Relaxed structures from a DFT study of cyclo[CH2CH2CH2CH2CH] adsorbed on Co/Si-terminated CoSi(100)

They can include metastable forms and reference structures, such as a clean host or a free molecule. Learned potentials proposed many of the starting structures, and made any amorphous part.

A slab (C5Co48H9Si48), relaxed in rev-vdW-DF2 with the first 48 atoms held:
110
Lattice="12.4992 0 0 -3.1248 9.3744 0 0 0 25" pbc="T T F"
Co 0 2.219 6
Co 6.25 2.219 6
Co 3.125 5.344 6
Co 9.374 5.344 6
Co 0 8.469 6
Co 6.25 8.469 6
Si 0.983 0 6.055
Si 7.232 0 6.055
Si 4.107 3.125 6.055
Si 10.357 3.125 6.055
Si 0.983 6.25 6.055
Si 7.232 6.25 6.055
Si 4.687 0.58 6.874
Si 10.937 0.58 6.874
Co 2.468 1.562 6.929
Co 8.718 1.562 6.929
Si 1.562 3.704 6.874
Si 7.812 3.704 6.874
Co -0.657 4.687 6.929
Co 5.593 4.687 6.929
Si -1.562 6.829 6.874
Si 4.687 6.829 6.874
Co 2.468 7.812 6.929
Co 8.718 7.812 6.929
Co 4.687 2.468 8.21
Co 10.937 2.468 8.21
Co 1.562 5.593 8.21
Co 7.812 5.593 8.21
Co -1.562 8.718 8.21
Co 4.687 8.718 8.21
Si 0.58 1.562 8.264
Si 6.829 1.562 8.264
Si 3.704 4.687 8.264
Si 9.954 4.687 8.264
Si 0.58 7.812 8.264
Si 6.829 7.812 8.264
Co 5.344 0 9.139
Co 11.594 0 9.139
Si 3.125 0.983 9.084
Si 9.374 0.983 9.084
Co 2.219 3.125 9.139
Co 8.469 3.125 9.139
Si 0 4.107 9.084
Si 6.25 4.107 9.084
Co -0.906 6.25 9.139
Co 5.344 6.25 9.139
Si 3.125 7.232 9.084
Si 9.374 7.232 9.084
Co 0.012 2.217 10.428
Co 6.26 2.216 10.431
Co 3.143 5.348 10.429
Co 9.388 5.34 10.425
Co 0.009 8.469 10.425
Co 6.269 8.464 10.416
Si 0.981 0.003 10.493
Si 4.11 3.122 10.494
Si 10.358 3.122 10.493
Si 7.236 6.247 10.49
Si 0.987 6.251 10.487
Si 4.106 9.372 10.483
Si 4.699 0.575 11.32
Si 10.942 0.566 11.302
Co 2.483 1.544 11.313
Co 8.732 1.533 11.306
Si 1.569 3.696 11.303
Si 7.826 3.69 11.3
Co -0.642 4.664 11.31
Co 5.613 4.661 11.321
Si -1.56 6.822 11.301
Si 4.708 6.811 11.304
Co 2.484 7.787 11.35
Co 8.733 7.784 11.312
Co 4.723 2.51 12.621
Co 10.979 2.483 12.611
Co 1.605 5.607 12.594
Co 7.868 5.607 12.607
Co -1.525 8.748 12.613
Co 4.727 8.718 12.571
Si 0.605 1.549 12.848
Si 6.848 1.524 12.848
Si 3.718 4.686 12.837
Si 9.989 4.665 12.848
Si 0.584 7.795 12.775
Si 6.849 7.785 12.845
Co 2.206 3.081 13.422
Co 8.465 3.061 13.403
Co -0.912 6.202 13.409
Co 5.364 6.164 13.427
Co 2.177 9.332 13.443
Co 8.455 9.319 13.408
Si 9.459 0.927 13.457
Si 3.206 0.961 13.47
Si 6.364 4.048 13.461
Si 0.09 4.076 13.467
Si 3.237 7.185 13.533
Si 9.473 7.195 13.471
C 2.835 7.811 15.339
H 2.221 8.768 15.335
H 5.138 6.188 15.42
H 1.332 6.202 15.629
H 4.894 8.62 15.556
H 3.287 4.858 15.944
C 4.154 8.013 16.1
C 2.137 6.721 16.174
C 4.606 6.573 16.346
C 3.299 5.769 16.567
H 1.685 7.177 17.073
H 3.946 8.515 17.063
H 5.342 6.465 17.154
H 3.205 5.441 17.612

A slab (C5Co48H9Si48), relaxed in rev-vdW-DF2 with the first 48 atoms held:
110
Lattice="12.4992 0 0 -3.1248 9.3744 0 0 0 25" pbc="T T F"
Co 0 2.219 6
Co 6.25 2.219 6
Co 3.125 5.344 6
Co 9.374 5.344 6
Co 0 8.469 6
Co 6.25 8.469 6
Si 0.983 0 6.055
Si 7.232 0 6.055
Si 4.107 3.125 6.055
Si 10.357 3.125 6.055
Si 0.983 6.25 6.055
Si 7.232 6.25 6.055
Si 4.687 0.58 6.874
Si 10.937 0.58 6.874
Co 2.468 1.562 6.929
Co 8.718 1.562 6.929
Si 1.562 3.704 6.874
Si 7.812 3.704 6.874
Co -0.657 4.687 6.929
Co 5.593 4.687 6.929
Si -1.562 6.829 6.874
Si 4.687 6.829 6.874
Co 2.468 7.812 6.929
Co 8.718 7.812 6.929
Co 4.687 2.468 8.21
Co 10.937 2.468 8.21
Co 1.562 5.593 8.21
Co 7.812 5.593 8.21
Co -1.562 8.718 8.21
Co 4.687 8.718 8.21
Si 0.58 1.562 8.264
Si 6.829 1.562 8.264
Si 3.704 4.687 8.264
Si 9.954 4.687 8.264
Si 0.58 7.812 8.264
Si 6.829 7.812 8.264
Co 5.344 0 9.139
Co 11.594 0 9.139
Si 3.125 0.983 9.084
Si 9.374 0.983 9.084
Co 2.219 3.125 9.139
Co 8.469 3.125 9.139
Si 0 4.107 9.084
Si 6.25 4.107 9.084
Co -0.906 6.25 9.139
Co 5.344 6.25 9.139
Si 3.125 7.232 9.084
Si 9.374 7.232 9.084
Co 0.018 2.218 10.423
Co 6.266 2.226 10.426
Co 3.137 5.343 10.427
Co 9.386 5.339 10.421
Co 0.009 8.464 10.426
Co 6.261 8.47 10.428
Si 7.234 0.005 10.491
Si 4.11 3.13 10.491
Si 10.361 3.126 10.487
Si 0.983 6.249 10.494
Si 7.228 6.237 10.501
Si -2.141 9.37 10.494
Si 4.689 0.568 11.299
Si 10.958 0.567 11.296
Co 2.481 1.537 11.308
Co 8.741 1.541 11.319
Si 1.571 3.698 11.304
Si 7.823 3.688 11.318
Co -0.639 4.66 11.309
Si -1.558 6.815 11.303
Si 4.691 6.836 11.291
Co 2.481 7.793 11.307
Co 8.734 7.777 11.307
Co 5.61 4.651 11.356
Co 4.726 2.47 12.586
Co 11.006 2.485 12.596
Co 1.607 5.621 12.614
Co 7.836 5.58 12.611
Co -1.52 8.73 12.614
Co 4.733 8.774 12.614
Si 0.624 1.543 12.848
Si 6.839 1.577 12.824
Si 3.732 4.673 12.821
Si 9.975 4.661 12.832
Si 0.606 7.795 12.849
Si 6.87 7.794 12.841
Si 9.505 0.923 13.45
Co 8.517 3.03 13.422
Co 2.219 3.078 13.409
Co -0.919 6.192 13.408
Co 5.322 6.252 13.356
Co 2.209 9.328 13.41
Co 8.481 9.316 13.398
Si 3.218 0.95 13.468
Si 0.102 4.071 13.47
Si 3.221 7.213 13.455
Si 9.455 7.17 13.462
Si 6.34 4.051 13.634
H 8.661 3.049 15.256
C 5.988 3.978 15.552
H 6.548 1.828 15.709
H 4.895 3.947 15.684
H 6.59 6.122 15.656
H 8.819 5.31 15.897
C 6.699 2.793 16.218
C 8.156 3.249 16.259
C 6.639 5.194 16.254
C 8.105 4.767 16.535
H 8.787 2.684 16.96
H 6.106 5.395 17.199
H 6.324 2.679 17.253
H 8.383 4.98 17.578

A slab (C5Co48H9Si48), relaxed in rev-vdW-DF2 with the first 48 atoms held:
110
Lattice="12.4992 0 0 -3.1248 9.3744 0 0 0 25" pbc="T T F"
Co 0 2.219 6
Co 6.25 2.219 6
Co 3.125 5.344 6
Co 9.374 5.344 6
Co 0 8.469 6
Co 6.25 8.469 6
Si 0.983 0 6.055
Si 7.232 0 6.055
Si 4.107 3.125 6.055
Si 10.357 3.125 6.055
Si 0.983 6.25 6.055
Si 7.232 6.25 6.055
Si 4.687 0.58 6.874
Si 10.937 0.58 6.874
Co 2.468 1.562 6.929
Co 8.718 1.562 6.929
Si 1.562 3.704 6.874
Si 7.812 3.704 6.874
Co -0.657 4.687 6.929
Co 5.593 4.687 6.929
Si -1.562 6.829 6.874
Si 4.687 6.829 6.874
Co 2.468 7.812 6.929
Co 8.718 7.812 6.929
Co 4.687 2.468 8.21
Co 10.937 2.468 8.21
Co 1.562 5.593 8.21
Co 7.812 5.593 8.21
Co -1.562 8.718 8.21
Co 4.687 8.718 8.21
Si 0.58 1.562 8.264
Si 6.829 1.562 8.264
Si 3.704 4.687 8.264
Si 9.954 4.687 8.264
Si 0.58 7.812 8.264
Si 6.829 7.812 8.264
Co 5.344 0 9.139
Co 11.594 0 9.139
Si 3.125 0.983 9.084
Si 9.374 0.983 9.084
Co 2.219 3.125 9.139
Co 8.469 3.125 9.139
Si 0 4.107 9.084
Si 6.25 4.107 9.084
Co -0.906 6.25 9.139
Co 5.344 6.25 9.139
Si 3.125 7.232 9.084
Si 9.374 7.232 9.084
Co 0.011 2.214 10.421
Co 6.262 2.218 10.427
Co 3.134 5.339 10.426
Co 9.386 5.345 10.428
Co 0.018 8.468 10.423
Co 6.266 8.476 10.426
Si 0.986 0.001 10.487
Si 7.234 0.005 10.491
Si 4.107 3.124 10.494
Si 10.352 3.112 10.501
Si 0.984 6.245 10.494
Si 7.234 6.254 10.491
Si 4.696 0.573 11.304
Si 10.948 0.563 11.318
Co 2.485 1.536 11.309
Si 1.567 3.691 11.303
Si 7.815 3.711 11.291
Co -0.641 4.652 11.307
Co 5.605 4.668 11.307
Si -1.541 6.816 11.296
Si 4.689 6.817 11.299
Co 2.481 7.787 11.308
Co 8.741 7.791 11.319
Co 8.735 1.526 11.356
Co 4.731 2.497 12.614
Co 10.96 2.455 12.611
Co 1.605 5.605 12.614
Co 7.857 5.65 12.614
Co -1.494 8.734 12.597
Co 4.726 8.72 12.586
Si 0.6 1.536 12.833
Si 6.856 1.548 12.82
Si 3.73 4.67 12.848
Si 9.994 4.67 12.841
Si 0.624 7.793 12.848
Si 6.839 7.827 12.824
Co 2.206 3.067 13.408
Co 8.446 3.128 13.356
Co -0.894 6.191 13.398
Co 5.333 6.203 13.41
Si 9.505 7.173 13.45
Co 2.219 9.328 13.409
Co 8.515 9.28 13.423
Si 3.227 0.946 13.47
Si 0.08 4.046 13.462
Si 6.346 4.089 13.454
Si 3.217 7.199 13.468
Si 9.464 0.926 13.633
H 8.65 9.293 15.261
C 9.107 0.856 15.551
H 8.014 0.83 15.68
H 9.719 2.998 15.652
H 6.534 8.078 15.71
H -0.555 2.178 15.905
C 6.687 9.044 16.22
C 11.27 0.12 16.263
C 9.761 2.071 16.253
C 11.225 1.637 16.54
H 8.774 8.927 16.965
H 9.226 2.276 17.195
H 6.31 8.932 17.254
H 11.499 1.848 17.584

A slab (C5Co48H9Si48), relaxed in rev-vdW-DF2 with the first 48 atoms held:
110
Lattice="12.4992 0 0 -3.1248 9.3744 0 0 0 25" pbc="T T F"
Co 0 2.219 6
Co 6.25 2.219 6
Co 3.125 5.344 6
Co 9.374 5.344 6
Co 0 8.469 6
Co 6.25 8.469 6
Si 0.983 0 6.055
Si 7.232 0 6.055
Si 4.107 3.125 6.055
Si 10.357 3.125 6.055
Si 0.983 6.25 6.055
Si 7.232 6.25 6.055
Si 4.687 0.58 6.874
Si 10.937 0.58 6.874
Co 2.468 1.562 6.929
Co 8.718 1.562 6.929
Si 1.562 3.704 6.874
Si 7.812 3.704 6.874
Co -0.657 4.687 6.929
Co 5.593 4.687 6.929
Si -1.562 6.829 6.874
Si 4.687 6.829 6.874
Co 2.468 7.812 6.929
Co 8.718 7.812 6.929
Co 4.687 2.468 8.21
Co 10.937 2.468 8.21
Co 1.562 5.593 8.21
Co 7.812 5.593 8.21
Co -1.562 8.718 8.21
Co 4.687 8.718 8.21
Si 0.58 1.562 8.264
Si 6.829 1.562 8.264
Si 3.704 4.687 8.264
Si 9.954 4.687 8.264
Si 0.58 7.812 8.264
Si 6.829 7.812 8.264
Co 5.344 0 9.139
Co 11.594 0 9.139
Si 3.125 0.983 9.084
Si 9.374 0.983 9.084
Co 2.219 3.125 9.139
Co 8.469 3.125 9.139
Si 0 4.107 9.084
Si 6.25 4.107 9.084
Co -0.906 6.25 9.139
Co 5.344 6.25 9.139
Si 3.125 7.232 9.084
Si 9.374 7.232 9.084
Co 0.01 2.215 10.426
Co 6.261 2.22 10.429
Co 3.14 5.35 10.426
Co 9.393 5.342 10.423
Co 0.012 8.468 10.426
Co 6.261 8.464 10.421
Si 0.983 -0.001 10.494
Si 4.109 3.129 10.493
Si 10.358 3.12 10.493
Si 7.236 6.25 10.486
Si 0.986 6.255 10.489
Si 4.102 9.363 10.501
Si 4.691 0.585 11.292
Si 10.942 0.566 11.302
Co 2.481 1.543 11.307
Co 8.733 1.527 11.309
Si 1.566 3.695 11.3
Si 7.833 3.69 11.297
Co -0.643 4.663 11.307
Co 5.615 4.666 11.32
Si -1.554 6.823 11.303
Si 4.695 6.813 11.318
Co 8.736 7.785 11.307
Co 2.486 7.776 11.351
Co 4.734 2.523 12.617
Co 10.979 2.48 12.613
Co 1.602 5.604 12.587
Co 7.882 5.609 12.595
Co -1.517 8.745 12.614
Co 4.711 8.706 12.611
Si 0.607 1.546 12.85
Si 3.716 4.702 12.825
Si 9.998 4.668 12.846
Si 0.607 7.793 12.819
Si 6.851 7.788 12.825
Si 6.869 1.542 12.852
Co 2.209 3.08 13.411
Co 8.481 3.066 13.4
Co -0.907 6.202 13.41
Co 5.393 6.156 13.421
Co 8.456 9.317 13.406
Co 2.197 9.367 13.355
Si 9.457 0.921 13.464
Si 3.221 0.961 13.454
Si 6.38 4.05 13.451
Si 0.092 4.074 13.463
Si 9.476 7.196 13.47
Si 3.225 7.177 13.642
H 5.662 6.393 15.212
H 2.434 5.008 15.493
C 2.981 7.155 15.586
H 4.661 8.611 15.71
H 2.084 7.759 15.804
H 4.651 4.408 16.149
C 2.872 5.736 16.196
C 5.199 6.538 16.245
C 4.252 7.731 16.231
C 4.313 5.341 16.623
H 6.088 6.665 16.881
H 2.201 5.76 17.07
H 4.036 8.03 17.274
H 4.359 5.183 17.712

A slab (C5Co48H9Si48), relaxed in rev-vdW-DF2 with the first 48 atoms held:
110
Lattice="12.4992 0 0 -3.1248 9.3744 0 0 0 25" pbc="T T F"
Co 0 2.219 6
Co 6.25 2.219 6
Co 3.125 5.344 6
Co 9.374 5.344 6
Co 0 8.469 6
Co 6.25 8.469 6
Si 0.983 0 6.055
Si 7.232 0 6.055
Si 4.107 3.125 6.055
Si 10.357 3.125 6.055
Si 0.983 6.25 6.055
Si 7.232 6.25 6.055
Si 4.687 0.58 6.874
Si 10.937 0.58 6.874
Co 2.468 1.562 6.929
Co 8.718 1.562 6.929
Si 1.562 3.704 6.874
Si 7.812 3.704 6.874
Co -0.657 4.687 6.929
Co 5.593 4.687 6.929
Si -1.562 6.829 6.874
Si 4.687 6.829 6.874
Co 2.468 7.812 6.929
Co 8.718 7.812 6.929
Co 4.687 2.468 8.21
Co 10.937 2.468 8.21
Co 1.562 5.593 8.21
Co 7.812 5.593 8.21
Co -1.562 8.718 8.21
Co 4.687 8.718 8.21
Si 0.58 1.562 8.264
Si 6.829 1.562 8.264
Si 3.704 4.687 8.264
Si 9.954 4.687 8.264
Si 0.58 7.812 8.264
Si 6.829 7.812 8.264
Co 5.344 0 9.139
Co 11.594 0 9.139
Si 3.125 0.983 9.084
Si 9.374 0.983 9.084
Co 2.219 3.125 9.139
Co 8.469 3.125 9.139
Si 0 4.107 9.084
Si 6.25 4.107 9.084
Co -0.906 6.25 9.139
Co 5.344 6.25 9.139
Si 3.125 7.232 9.084
Si 9.374 7.232 9.084
Co 0.013 2.219 10.428
Co 6.263 2.214 10.42
Co 3.136 5.345 10.427
Co 9.384 5.339 10.425
Co 0.017 8.477 10.428
Co 6.268 8.468 10.424
Si 0.984 0.007 10.491
Si 7.237 -0.001 10.488
Si 4.104 3.113 10.496
Si 10.357 3.123 10.494
Si 7.234 6.245 10.493
Si 0.985 6.253 10.49
Si 4.705 0.56 11.316
Si 10.946 0.573 11.305
Co 8.735 1.534 11.312
Si 1.568 3.711 11.301
Si 7.818 3.689 11.302
Co -0.645 4.67 11.305
Co 5.608 4.65 11.306
Si -1.56 6.819 11.298
Si 4.707 6.815 11.297
Co 2.492 7.787 11.32
Co 8.731 7.788 11.308
Co 2.48 1.534 11.354
Co 4.713 2.451 12.602
Co 10.982 2.497 12.614
Co 7.855 5.605 12.612
Co 1.605 5.65 12.612
Co -1.523 8.723 12.587
Co 4.759 8.731 12.599
Si 0.606 1.549 12.831
Si 6.851 1.535 12.847
Si 3.739 4.665 12.838
Si 9.981 4.672 12.847
Si 0.593 7.822 12.825
Si 6.874 7.79 12.849
Co 2.191 3.126 13.384
Co 8.459 3.068 13.406
Co -0.918 6.206 13.412
Co 5.355 6.185 13.398
Co 2.275 9.272 13.42
Co 8.467 9.327 13.412
Si 9.477 0.948 13.473
Si 6.334 4.044 13.459
Si 0.089 4.093 13.451
Si 3.257 7.17 13.458
Si 9.465 7.198 13.468
Si 3.21 0.926 13.588
H 5.23 0.258 15.286
H 2.66 3.067 15.379
C 3.08 0.851 15.504
H 2.216 0.228 15.777
H 5.008 2.956 15.89
C 4.398 0.254 16.066
C 2.961 2.276 16.117
H 1.175 8.584 16.39
C 4.348 2.584 16.693
H 2.186 2.302 16.901
C 4.853 1.218 17.173
H 5.939 1.192 17.343
H 4.325 3.347 17.485
H 4.358 0.94 18.119
